Relaxed structures from a DFT study of Sn on Si's site at the 90° Shockley partial in Si (Fd-3m)

They can include metastable forms and reference structures, such as a clean host or a free molecule. Learned potentials proposed many of the starting structures, and made any amorphous part.

The defect in the dipole's cell (Si575Sn, charge -2), relaxed in r2SCAN:
576
Lattice="18.8602 -18.9094 0.0129 21.0645 18.9094 -0.0214 0 0 15.3992" pbc="T T T"
Si 19.641 -16.15 0.017
Si 21.83 -15.349 0.018
Si 15.066 -12.998 0.015
Si 21.735 -12.993 0.013
Si 17.287 -12.204 0.016
Si 23.919 -12.166 0.012
Si 10.548 -9.865 0.018
Si 17.254 -9.84 0.013
Si 23.885 -9.826 0.008
Si 19.478 -9.054 0.011
Si 19.506 -6.694 0.011
Si 26.098 -6.715 0
Si 28.307 -5.961 0.023
Si 8.264 -5.881 0.01
Si 15.061 -5.901 0.005
Si 21.73 -5.9 0.008
Si 28.327 -3.626 0.03
Si 15.165 -3.538 0.005
Si 21.833 -3.542 0.009
Si 3.683 -2.755 0.019
Si 17.431 -2.759 0.005
Si 24.065 -2.748 0
Si 17.746 -0.414 0.013
Si 1.088 0.397 0.028
Si 19.975 0.4 -0.005
Si 20.277 2.745 0.007
Si 34.006 2.703 0.016
Si 7.348 2.792 0.001
Si 13.759 2.886 0.017
Si 29.324 3.437 0.037
Si 22.521 3.549 0.007
Si 36.218 3.546 0.004
Si 15.971 3.595 0.007
Si 29.362 5.834 0.021
Si 16.028 5.931 0.009
Si 22.631 5.905 0.005
Si 31.607 6.644 0.001
Si 18.239 6.705 0.003
Si 24.871 6.685 0.008
Si 11.644 9.061 -0.01
Si 18.255 9.052 0.004
Si 24.902 9.051 0.003
Si 13.852 9.822 0.024
Si 20.462 9.848 -0.002
Si 27.134 9.837 0.014
Si 20.424 12.204 -0.005
Si 27.109 12.21 0.001
Si 16.017 12.941 -0.015
Si 22.633 12.996 -0.006
Si 22.538 15.355 -0.009
Si 18.101 16.136 -0.016
Si 30.552 -3.004 0.124
Si 3.354 -0.396 0.079
Si 7.638 0.429 0.071
Si 13.823 12.156 0.054
Si 13.36 0.604 0.262
Sn 31.08 -0.563 0.649
Si 11.147 0.613 1.255
Si 33.46 -0.6 1.725
Si 11.723 -3.43 1.805
Si 10.59 2.865 1.759
Si 16.322 -16.146 1.941
Si 18.524 -15.345 1.943
Si 18.42 -12.989 1.938
Si 25.026 -12.959 1.923
Si 13.891 -12.256 1.939
Si 20.627 -12.198 1.936
Si 13.887 -9.865 1.93
Si 20.589 -9.842 1.933
Si 27.183 -9.819 1.907
Si 16.124 -9.065 1.939
Si 29.404 -9.097 1.927
Si 9.43 -9.039 1.943
Si 22.796 -9.04 1.934
Si 29.394 -6.776 1.935
Si 16.158 -6.691 1.941
Si 22.817 -6.689 1.933
Si 9.437 -6.638 1.93
Si 18.4 -5.909 1.937
Si 25.032 -5.906 1.927
Si 11.684 -5.827 1.869
Si 25.116 -3.551 1.93
Si 4.838 -3.531 1.948
Si 18.507 -3.548 1.939
Si 33.753 -2.907 1.935
Si 14.055 -2.707 1.908
Si 20.75 -2.749 1.93
Si 21.042 -0.4 1.913
Si 27.552 -0.412 1.909
Si 23.304 0.397 1.866
Si 37.712 0.402 1.91
Si 16.986 2.748 1.937
Si 23.629 2.742 1.921
Si 4.08 2.762 1.933
Si 32.722 3.382 1.938
Si 19.21 3.544 1.933
Si 25.915 3.497 1.917
Si 6.233 3.608 1.905
Si 12.726 3.724 1.921
Si 32.716 5.799 1.924
Si 19.312 5.898 1.929
Si 25.995 5.872 1.922
Si 12.744 6.032 1.93
Si 14.961 6.731 1.933
Si 21.534 6.699 1.928
Si 8.345 6.767 1.862
Si 28.269 9.034 1.937
Si 14.959 9.06 1.944
Si 21.564 9.058 1.926
Si 17.158 9.845 1.928
Si 23.787 9.85 1.925
Si 17.116 12.189 1.925
Si 23.76 12.214 1.923
Si 19.309 12.989 1.921
Si 25.983 13.013 1.926
Si 19.209 15.34 1.912
Si 21.396 16.143 1.914
Si 21.084 18.503 1.923
Si 31.594 -6.022 2.028
Si 27.334 -2.779 1.96
Si 7.063 -2.705 1.956
Si 14.543 -0.382 2.007
Si 4.486 0.415 2
Si 16.756 0.396 1.961
Si 28.25 6.639 1.961
Si 31.571 -3.698 2.088
Si 6.799 -0.338 2.106
Si 30.353 2.697 2.055
Si 29.674 0.449 2.466
Si 11.248 -0.346 3.462
Si 34.307 0.353 3.721
Si 9.478 3.682 3.693
Si 26.084 -9.066 3.839
Si 12.772 -9.03 3.847
Si 12.791 -6.635 3.824
Si 10.665 -2.65 3.752
Si 24.254 -0.403 3.838
Si 36.598 -0.414 3.802
Si 1.107 0.405 3.844
Si 26.46 0.379 3.802
Si 33.988 2.712 3.836
Si 13.703 2.776 3.827
Si 22.531 3.544 3.845
Si 36.211 3.536 3.837
Si 22.64 5.905 3.848
Si 9.455 6.006 3.764
Si 24.882 6.69 3.844
Si 18.245 9.035 3.849
Si 24.917 9.063 3.845
Si 20.416 12.194 3.846
Si 27.151 12.256 3.846
Si 22.623 12.987 3.845
Si 22.521 15.343 3.839
Si 18.107 16.142 3.84
Si 19.649 -16.146 3.868
Si 21.835 -15.341 3.869
Si 15.062 -13.009 3.859
Si 21.734 -12.991 3.862
Si 17.285 -12.214 3.861
Si 23.926 -12.192 3.857
Si 10.548 -9.868 3.864
Si 17.254 -9.851 3.859
Si 23.884 -9.848 3.855
Si 19.477 -9.061 3.858
Si 19.505 -6.703 3.857
Si 26.08 -6.737 3.85
Si 28.297 -6.035 3.853
Si 15.046 -5.874 3.863
Si 21.725 -5.904 3.856
Si 8.325 -5.802 3.863
Si 28.312 -3.725 3.865
Si 21.824 -3.551 3.853
Si 34.818 -3.626 3.883
Si 15.124 -3.501 3.869
Si 8.317 -3.388 3.853
Si 3.658 -2.764 3.863
Si 24.046 -2.756 3.851
Si 17.41 -2.748 3.865
Si 3.34 -0.403 3.869
Si 17.729 -0.403 3.921
Si 13.445 0.419 3.899
Si 19.99 0.396 3.872
Si 20.287 2.744 3.855
Si 26.98 2.705 3.883
Si 7.304 2.893 3.856
Si 15.921 3.546 3.857
Si 16.007 5.898 3.857
Si 29.35 5.854 3.928
Si 31.604 6.642 3.857
Si 18.222 6.684 3.852
Si 11.65 6.768 3.852
Si 11.64 9.088 3.859
Si 13.861 9.804 3.88
Si 20.452 9.838 3.85
Si 27.153 9.866 3.854
Si 13.842 12.125 3.913
Si 16.021 12.944 3.866
Si 30.444 -2.854 4.016
Si 29.304 3.467 3.998
Si 7.715 0.603 4.122
Si 29.863 -0.612 4.585
Si 9.92 0.605 5.122
Si 27.647 -0.611 5.546
Si 10.457 2.85 5.626
Si 11.715 -3.438 5.737
Si 33.41 -0.434 5.719
Si 37.719 0.398 5.716
Si 8.36 6.749 5.713
Si 21.118 18.511 5.749
Si 16.302 -16.154 5.788
Si 18.51 -15.356 5.792
Si 18.411 -12.997 5.789
Si 25.025 -12.942 5.795
Si 13.934 -12.208 5.784
Si 20.62 -12.207 5.788
Si 20.579 -9.852 5.786
Si 13.907 -9.834 5.771
Si 27.191 -9.826 5.759
Si 16.14 -9.053 5.782
Si 22.787 -9.058 5.779
Si 29.399 -9.065 5.793
Si 9.429 -9.043 5.79
Si 16.169 -6.688 5.778
Si 22.8 -6.712 5.782
Si 29.389 -6.741 5.8
Si 9.437 -6.645 5.785
Si 31.595 -6 5.838
Si 18.408 -5.91 5.781
Si 25.01 -5.941 5.776
Si 11.68 -5.833 5.762
Si 18.515 -3.554 5.78
Si 25.061 -3.605 5.78
Si 4.823 -3.548 5.778
Si 27.27 -2.897 5.771
Si 20.757 -2.751 5.78
Si 33.697 -2.798 5.781
Si 7.034 -2.707 5.77
Si 14.018 -2.7 5.818
Si 21.045 -0.405 5.795
Si 4.327 0.409 5.819
Si 16.597 0.402 5.845
Si 23.268 0.413 5.781
Si 16.975 2.741 5.783
Si 4.085 2.774 5.782
Si 23.602 2.756 5.783
Si 19.206 3.538 5.776
Si 25.867 3.54 5.782
Si 32.853 3.511 5.791
Si 6.242 3.632 5.799
Si 12.674 3.576 5.754
Si 12.713 5.922 5.762
Si 19.311 5.895 5.776
Si 25.976 5.903 5.781
Si 32.779 5.884 5.777
Si 14.928 6.684 5.784
Si 21.535 6.691 5.773
Si 28.222 6.689 5.818
Si 14.944 9.024 5.8
Si 21.564 9.05 5.772
Si 28.258 9.066 5.791
Si 17.152 9.808 5.778
Si 23.788 9.838 5.771
Si 17.124 12.149 5.775
Si 23.756 12.202 5.767
Si 19.308 12.984 5.771
Si 25.976 12.999 5.768
Si 19.217 15.341 5.765
Si 21.406 16.146 5.767
Si 31.566 -3.674 5.884
Si 6.536 -0.373 5.881
Si 14.279 -0.342 5.945
Si 30.626 2.69 5.89
Si 31.225 0.38 6.183
Si 9.824 -0.372 7.309
Si 26.727 0.342 7.544
Si 10.417 -2.68 7.595
Si 24.417 -0.407 7.643
Si 34.512 0.367 7.606
Si 9.475 3.674 7.586
Si 9.447 5.998 7.64
Si 19.646 -16.148 7.717
Si 21.834 -15.346 7.718
Si 15.067 -12.998 7.714
Si 21.739 -12.989 7.713
Si 17.288 -12.204 7.716
Si 23.924 -12.159 7.711
Si 10.547 -9.863 7.717
Si 17.253 -9.84 7.712
Si 23.893 -9.817 7.707
Si 12.779 -9.053 7.697
Si 19.477 -9.054 7.711
Si 26.102 -9.035 7.684
Si 12.81 -6.671 7.675
Si 19.504 -6.695 7.711
Si 26.115 -6.694 7.7
Si 8.264 -5.879 7.709
Si 15.06 -5.9 7.705
Si 21.728 -5.901 7.708
Si 28.33 -5.929 7.721
Si 28.368 -3.582 7.729
Si 34.804 -3.636 7.683
Si 8.193 -3.506 7.697
Si 15.164 -3.538 7.705
Si 21.827 -3.544 7.709
Si 3.685 -2.756 7.719
Si 17.429 -2.759 7.705
Si 24.057 -2.748 7.701
Si 17.741 -0.414 7.715
Si 36.725 -0.412 7.662
Si 1.1 0.399 7.73
Si 19.968 0.401 7.699
Si 20.274 2.746 7.707
Si 27.015 2.7 7.666
Si 34.012 2.704 7.716
Si 7.348 2.792 7.7
Si 13.76 2.885 7.716
Si 29.321 3.442 7.743
Si 36.222 3.547 7.705
Si 15.972 3.592 7.706
Si 22.516 3.551 7.707
Si 29.358 5.839 7.721
Si 16.03 5.927 7.708
Si 22.629 5.907 7.705
Si 31.604 6.648 7.7
Si 11.654 6.736 7.681
Si 18.24 6.703 7.703
Si 24.867 6.688 7.708
Si 18.257 9.05 7.706
Si 11.645 9.059 7.688
Si 24.9 9.053 7.703
Si 13.852 9.82 7.721
Si 20.464 9.847 7.698
Si 27.13 9.845 7.715
Si 20.426 12.202 7.695
Si 27.107 12.216 7.701
Si 16.019 12.938 7.687
Si 22.635 12.995 7.694
Si 22.541 15.353 7.692
Si 18.102 16.132 7.686
Si 30.587 -2.852 7.847
Si 3.362 -0.396 7.78
Si 7.639 0.429 7.77
Si 13.824 12.155 7.75
Si 13.361 0.603 7.962
Si 31.13 -0.607 8.36
Si 11.148 0.613 8.954
Si 33.336 -0.607 9.367
Si 11.723 -3.429 9.505
Si 10.59 2.864 9.458
Si 16.327 -16.147 9.64
Si 18.527 -15.344 9.642
Si 18.421 -12.988 9.637
Si 25.027 -12.958 9.622
Si 13.891 -12.255 9.637
Si 20.628 -12.197 9.636
Si 13.887 -9.864 9.629
Si 20.59 -9.841 9.632
Si 27.184 -9.819 9.605
Si 16.124 -9.065 9.638
Si 29.404 -9.098 9.624
Si 9.43 -9.037 9.643
Si 22.797 -9.04 9.633
Si 29.393 -6.777 9.63
Si 16.157 -6.691 9.64
Si 22.818 -6.69 9.631
Si 9.437 -6.636 9.63
Si 18.399 -5.909 9.636
Si 25.033 -5.905 9.624
Si 11.684 -5.826 9.569
Si 25.115 -3.553 9.625
Si 4.84 -3.53 9.649
Si 18.505 -3.548 9.64
Si 33.742 -2.899 9.626
Si 14.055 -2.707 9.609
Si 20.747 -2.749 9.631
Si 21.038 -0.4 9.616
Si 27.574 -0.422 9.576
Si 23.298 0.399 9.57
Si 37.723 0.403 9.605
Si 16.986 2.747 9.638
Si 23.625 2.744 9.62
Si 4.082 2.762 9.633
Si 32.725 3.386 9.629
Si 19.209 3.543 9.635
Si 25.911 3.501 9.615
Si 6.234 3.609 9.604
Si 12.726 3.723 9.621
Si 32.716 5.802 9.62
Si 19.312 5.897 9.63
Si 25.992 5.875 9.621
Si 12.745 6.031 9.629
Si 14.963 6.727 9.63
Si 21.533 6.699 9.629
Si 8.346 6.768 9.561
Si 28.267 9.04 9.635
Si 14.961 9.054 9.638
Si 21.564 9.058 9.627
Si 17.159 9.843 9.628
Si 23.787 9.85 9.626
Si 17.118 12.188 9.626
Si 23.761 12.214 9.623
Si 19.311 12.986 9.62
Si 25.983 13.014 9.628
Si 19.21 15.336 9.612
Si 21.397 16.142 9.614
Si 21.093 18.502 9.62
Si 31.589 -6.018 9.713
Si 27.332 -2.781 9.652
Si 7.065 -2.704 9.656
Si 14.542 -0.382 9.709
Si 4.492 0.416 9.7
Si 16.755 0.396 9.664
Si 30.371 2.652 9.724
Si 28.246 6.648 9.655
Si 31.567 -3.692 9.775
Si 6.803 -0.338 9.806
Si 29.769 0.345 9.985
Si 11.247 -0.346 11.162
Si 34.284 0.34 11.365
Si 9.479 3.681 11.393
Si 26.084 -9.068 11.537
Si 12.772 -9.03 11.546
Si 26.079 -6.739 11.548
Si 12.79 -6.635 11.523
Si 28.296 -6.04 11.55
Si 24.05 -2.753 11.546
Si 10.664 -2.65 11.453
Si 24.28 -0.4 11.527
Si 36.587 -0.417 11.474
Si 1.113 0.406 11.541
Si 26.497 0.377 11.482
Si 33.987 2.705 11.524
Si 13.703 2.777 11.527
Si 22.531 3.544 11.546
Si 36.21 3.533 11.533
Si 22.64 5.905 11.549
Si 9.455 6.006 11.462
Si 24.882 6.69 11.544
Si 11.65 6.767 11.55
Si 18.244 9.035 11.55
Si 24.917 9.064 11.546
Si 20.416 12.194 11.547
Si 27.151 12.256 11.547
Si 22.624 12.987 11.545
Si 22.522 15.343 11.539
Si 18.105 16.142 11.535
Si 19.65 -16.145 11.567
Si 21.836 -15.341 11.569
Si 15.061 -13.011 11.556
Si 21.734 -12.991 11.561
Si 17.284 -12.214 11.56
Si 23.926 -12.192 11.556
Si 10.547 -9.868 11.562
Si 17.254 -9.851 11.558
Si 23.884 -9.849 11.554
Si 19.478 -9.061 11.557
Si 19.506 -6.702 11.556
Si 15.046 -5.874 11.563
Si 21.727 -5.902 11.554
Si 8.325 -5.802 11.564
Si 28.312 -3.731 11.556
Si 34.809 -3.612 11.581
Si 15.124 -3.501 11.57
Si 21.827 -3.548 11.551
Si 8.318 -3.388 11.554
Si 3.659 -2.764 11.563
Si 17.41 -2.747 11.566
Si 3.344 -0.403 11.567
Si 17.73 -0.403 11.624
Si 13.444 0.419 11.6
Si 19.991 0.396 11.575
Si 20.287 2.744 11.556
Si 26.982 2.706 11.575
Si 7.304 2.893 11.556
Si 15.921 3.547 11.558
Si 29.352 5.846 11.605
Si 16.006 5.899 11.558
Si 31.606 6.641 11.553
Si 18.221 6.684 11.553
Si 11.639 9.087 11.556
Si 13.862 9.8 11.569
Si 20.452 9.838 11.551
Si 27.153 9.866 11.555
Si 13.843 12.119 11.595
Si 16.017 12.953 11.56
Si 30.452 -2.878 11.705
Si 29.307 3.457 11.657
Si 7.714 0.603 11.823
Si 29.882 -0.623 12.17
Si 9.919 0.606 12.823
Si 27.689 -0.611 13.224
Si 10.457 2.85 13.326
Si 11.715 -3.438 13.438
Si 33.429 -0.418 13.388
Si 37.713 0.398 13.394
Si 8.359 6.747 13.413
Si 21.114 18.511 13.437
Si 16.299 -16.155 13.484
Si 18.508 -15.356 13.491
Si 18.41 -12.998 13.489
Si 25.024 -12.944 13.495
Si 13.938 -12.204 13.482
Si 20.619 -12.207 13.487
Si 20.579 -9.852 13.485
Si 13.91 -9.831 13.47
Si 27.189 -9.83 13.458
Si 16.142 -9.051 13.481
Si 22.787 -9.058 13.479
Si 29.397 -9.069 13.491
Si 9.43 -9.046 13.489
Si 16.171 -6.686 13.478
Si 22.801 -6.71 13.48
Si 29.385 -6.747 13.498
Si 9.437 -6.647 13.485
Si 31.601 -6.029 13.523
Si 18.41 -5.909 13.481
Si 25.012 -5.939 13.474
Si 11.68 -5.834 13.462
Si 18.519 -3.553 13.48
Si 25.067 -3.601 13.475
Si 4.823 -3.548 13.479
Si 27.279 -2.896 13.462
Si 20.762 -2.75 13.479
Si 33.686 -2.791 13.481
Si 7.033 -2.708 13.47
Si 14.018 -2.7 13.518
Si 21.061 -0.405 13.492
Si 4.326 0.409 13.52
Si 16.597 0.403 13.546
Si 23.291 0.409 13.475
Si 16.975 2.742 13.484
Si 30.623 2.732 13.548
Si 4.084 2.773 13.482
Si 23.608 2.755 13.481
Si 19.207 3.538 13.477
Si 25.873 3.537 13.478
Si 32.86 3.519 13.481
Si 6.242 3.63 13.499
Si 12.673 3.577 13.454
Si 12.712 5.924 13.461
Si 19.311 5.896 13.476
Si 25.979 5.899 13.479
Si 32.785 5.889 13.474
Si 14.927 6.688 13.484
Si 21.535 6.691 13.474
Si 28.23 6.674 13.508
Si 14.942 9.029 13.497
Si 21.564 9.05 13.473
Si 28.262 9.056 13.487
Si 17.15 9.813 13.475
Si 23.788 9.838 13.472
Si 17.121 12.155 13.471
Si 23.755 12.202 13.468
Si 19.306 12.986 13.469
Si 25.976 12.997 13.469
Si 19.215 15.344 13.463
Si 21.404 16.147 13.464
Si 31.573 -3.714 13.561
Si 6.535 -0.373 13.582
Si 14.278 -0.341 13.645
Si 31.247 0.446 13.688
Si 9.823 -0.372 15.01
Si 26.762 0.34 15.241
Si 10.416 -2.681 15.295
Si 24.441 -0.408 15.342
Si 36.737 -0.406 15.347
Si 34.529 0.371 15.296
Si 9.474 3.675 15.286
Si 9.447 5.998 15.34
Si 12.779 -9.054 15.397
Si 26.092 -9.05 15.384
Si 12.81 -6.671 15.375
Si 34.802 -3.631 15.379
Si 8.193 -3.507 15.397
Si 27.021 2.699 15.364
Si 11.653 6.738 15.381
